Relaxed structures: Os(0001) on CaWO4(112) (scheelite structure)

The metal film is strained to fit the substrate, and the learned potential PET-MAD placed it. DFT then relaxed the substrate's upper half and the film's two nearest planes, with the rest of the film rigid.

The interface (12 Ca, 48 O, 60 Os and 12 W atoms), relaxed in r2SCAN+rVV10:
132
Lattice="-7.3773 6.7313 0 -7.3773 -6.7313 0 0 0 28.6919" pbc="T T F"
O -9.117 -0.855 5.5
O -1.74 -0.855 5.5
O -8.802 -4.587 6.403
O -8.802 2.145 6.403
O -7.004 -2.366 6.609
O -7.004 4.365 6.609
O -5.85 -4.973 6.784
O -5.85 1.758 6.784
W -7.329 -4.004 7.193
W -9.269 -0.667 7.193
W -1.892 -0.667 7.193
W -7.329 2.727 7.193
Ca -13.045 -0.562 7.32
Ca -5.668 -0.562 7.32
Ca -10.98 2.586 7.294
Ca -3.603 2.586 7.294
O -10.798 0.295 7.413
O -3.421 0.295 7.413
O -9.688 -2.28 7.883
O -9.688 4.451 7.883
O -7.765 0.026 7.971
O -0.388 0.026 7.971
O -5.164 -2.688 8.538
O -5.164 4.043 8.538
O -7.637 -4.003 8.974
O -7.637 2.728 8.974
O -12.547 0.037 9.501
O -5.17 0.037 9.501
O -10.751 2.286 9.597
O -3.374 2.286 9.597
O -9.601 -0.321 10.017
O -2.223 -0.321 10.017
Ca -7.377 -6.064 10.288
Ca -9.222 -2.698 10.288
W -5.533 -2.698 10.288
W -11.066 0.667 10.288
Ca -7.377 0.667 10.288
W -3.689 0.667 10.288
Ca -9.222 4.033 10.288
W -5.533 4.033 10.288
O -7.007 -1.719 10.695
O -7.003 5.046 10.665
O -5.797 2.399 10.94
O -5.802 -4.314 10.983
O -11.44 -2.048 11.05
O -4.063 -2.064 11.066
O -8.815 -4.671 11.588
O -8.927 1.911 11.783
O -3.991 0.653 12.045
O -11.37 0.69 12.053
O -8.909 4.706 12.43
O -8.946 -1.907 12.473
O -6.848 0.254 12.509
O -14.207 0.277 12.671
O -5.865 4.253 12.968
W -7.325 5.316 13.049
O -5.762 -2.343 13.119
W -7.304 -1.386 13.067
W -9.184 -4.653 13.344
Ca -11.053 -1.471 13.375
Ca -3.561 -1.373 13.377
Ca -5.551 1.999 13.425
Ca -5.545 -4.618 13.472
W -9.325 1.901 13.534
O -3.359 2.933 13.571
O -1.992 0.405 13.874
O -10.633 3.082 13.855
O -7.791 -3.838 14.179
O -9.966 0.407 14.301
O -7.788 2.246 14.415
O -7.641 -0.975 14.723
O -7.623 5.167 14.758
Os -7.763 -3.452 16.64
Os -10.218 0.612 16.621
Os -7.72 2.011 16.615
Os -7.744 -6.083 16.722
Os -5.298 -4.771 16.679
Os -10.272 -2.087 16.709
Os -5.228 -2.061 16.686
Os -12.621 -0.704 16.692
Os -7.706 -0.732 16.691
Os -2.882 -0.702 16.706
Os -5.23 0.641 16.663
Os -2.864 1.987 16.714
Os -5.228 3.332 16.687
Os -10.284 3.353 16.662
Os -7.727 4.722 16.704
Os -8.573 -4.747 18.741
Os -6.132 -3.405 18.747
Os -8.574 -2.06 18.74
Os -3.666 -2.062 18.742
Os -11.041 -0.702 18.743
Os -8.579 0.646 18.717
Os -11.045 1.975 18.734
Os -6.136 1.977 18.738
Os -8.582 3.322 18.725
Os -6.124 -0.707 18.755
Os -1.209 -0.708 18.765
Os -13.503 0.64 18.769
Os -3.689 0.634 18.767
Os -3.672 3.335 18.763
Os -6.125 4.672 18.761
Os -7.752 -6.095 20.879
Os -5.293 -4.749 20.879
Os -7.752 -3.403 20.879
Os -10.211 -2.056 20.879
Os -5.293 -2.056 20.879
Os -12.67 -0.71 20.879
Os -7.752 -0.71 20.879
Os -2.834 -0.71 20.879
Os -10.211 0.636 20.879
Os -5.293 0.636 20.879
Os -7.752 1.983 20.879
Os -2.834 1.983 20.879
Os -10.211 3.329 20.879
Os -5.293 3.329 20.879
Os -7.752 4.675 20.879
Os -8.571 -4.749 23.035
Os -6.112 -3.403 23.035
Os -8.571 -2.056 23.035
Os -3.653 -2.056 23.035
Os -11.03 -0.71 23.035
Os -6.112 -0.71 23.035
Os -1.194 -0.71 23.035
Os -13.49 0.636 23.035
Os -8.571 0.636 23.035
Os -3.653 0.636 23.035
Os -11.03 1.983 23.035
Os -6.112 1.983 23.035
Os -8.571 3.329 23.035
Os -3.653 3.329 23.035
Os -6.112 4.675 23.035

The substrate's slab alone (12 Ca, 48 O and 12 W atoms), relaxed in r2SCAN+rVV10:
72
Lattice="-7.3773 6.7313 0 -7.3773 -6.7313 0 0 0 28.6919" pbc="T T F"
O -9.117 -0.855 5.5
O -1.74 -0.855 5.5
O -8.802 -4.587 6.403
O -8.802 2.145 6.403
O -7.004 -2.366 6.609
O -7.004 4.365 6.609
O -5.85 -4.973 6.784
O -5.85 1.758 6.784
W -7.329 -4.004 7.193
W -9.269 -0.667 7.193
W -1.892 -0.667 7.193
W -7.329 2.727 7.193
Ca -13.045 -0.562 7.32
Ca -5.668 -0.562 7.32
Ca -10.98 2.586 7.294
Ca -3.603 2.586 7.294
O -10.798 0.295 7.413
O -3.421 0.295 7.413
O -9.688 -2.28 7.883
O -9.688 4.451 7.883
O -7.765 0.026 7.971
O -0.388 0.026 7.971
O -5.164 -2.688 8.538
O -5.164 4.043 8.538
O -7.637 -4.003 8.974
O -7.637 2.728 8.974
O -12.547 0.037 9.501
O -5.17 0.037 9.501
O -10.751 2.286 9.597
O -3.374 2.286 9.597
O -9.601 -0.321 10.017
O -2.223 -0.321 10.017
Ca -7.377 -6.064 10.288
Ca -9.222 -2.698 10.288
W -5.533 -2.698 10.288
W -11.066 0.667 10.288
Ca -7.377 0.667 10.288
W -3.689 0.667 10.288
Ca -9.222 4.033 10.288
W -5.533 4.033 10.288
O -6.985 -1.702 10.573
O -6.985 5.03 10.573
O -5.848 -4.313 10.99
O -5.847 2.418 10.99
O -11.428 -2.069 11.074
O -4.051 -2.069 11.074
O -8.962 -4.759 11.601
O -8.962 1.973 11.601
O -11.436 0.657 12.037
O -4.058 0.657 12.037
O -8.831 -2.055 12.603
O -8.831 4.676 12.603
O -14.289 0.252 12.698
O -6.912 0.253 12.698
O -5.797 -2.322 13.176
O -5.797 4.41 13.176
Ca -5.618 -4.614 13.288
Ca -10.929 -1.468 13.256
Ca -3.552 -1.468 13.256
Ca -5.618 2.117 13.288
W -9.269 -4.757 13.383
W -7.329 -1.362 13.386
W -9.269 1.974 13.383
W -7.329 5.369 13.386
O -10.748 2.944 13.791
O -3.37 2.944 13.791
O -9.597 0.337 13.967
O -2.22 0.337 13.967
O -7.797 -4.174 14.174
O -7.797 2.558 14.174
O -7.491 -1.174 15.078
O -7.491 5.558 15.078

The strained film alone (60 Os atoms), relaxed in r2SCAN+rVV10:
60
Lattice="-7.3773 6.7313 0 -7.3773 -6.7313 0 0 0 28.6919" pbc="T T F"
Os -5.768 -4.867 17.342
Os -8.227 -3.521 17.342
Os -10.686 -2.175 17.342
Os -5.768 -2.175 17.342
Os -13.145 -0.829 17.342
Os -8.227 -0.829 17.342
Os -3.309 -0.829 17.342
Os -10.686 0.518 17.342
Os -5.768 0.518 17.342
Os -0.85 0.518 17.342
Os -8.227 1.864 17.342
Os -3.309 1.864 17.342
Os -10.686 3.21 17.342
Os -5.768 3.21 17.342
Os -8.227 4.557 17.342
Os -9.06 -4.867 19.413
Os -6.601 -3.521 19.413
Os -9.06 -2.175 19.413
Os -4.141 -2.175 19.413
Os -11.519 -0.828 19.413
Os -6.601 -0.828 19.413
Os -1.682 -0.828 19.413
Os -13.978 0.518 19.413
Os -9.06 0.518 19.413
Os -4.141 0.518 19.413
Os -11.519 1.864 19.413
Os -6.601 1.864 19.413
Os -9.06 3.211 19.413
Os -4.142 3.21 19.413
Os -6.601 4.557 19.413
Os -5.759 -4.866 21.537
Os -8.218 -3.52 21.537
Os -10.677 -2.173 21.537
Os -5.759 -2.173 21.537
Os -13.136 -0.827 21.537
Os -8.218 -0.827 21.537
Os -3.299 -0.827 21.537
Os -10.677 0.519 21.537
Os -5.759 0.519 21.537
Os -0.84 0.519 21.537
Os -8.218 1.866 21.537
Os -3.299 1.866 21.537
Os -10.677 3.212 21.537
Os -5.759 3.212 21.537
Os -8.218 4.558 21.537
Os -9.037 -4.866 23.693
Os -6.578 -3.52 23.693
Os -9.037 -2.173 23.693
Os -4.119 -2.173 23.693
Os -11.496 -0.827 23.693
Os -6.578 -0.827 23.693
Os -1.66 -0.827 23.693
Os -13.955 0.519 23.693
Os -9.037 0.519 23.693
Os -4.119 0.519 23.693
Os -11.496 1.866 23.693
Os -6.578 1.866 23.693
Os -9.037 3.212 23.693
Os -4.119 3.212 23.693
Os -6.578 4.558 23.693
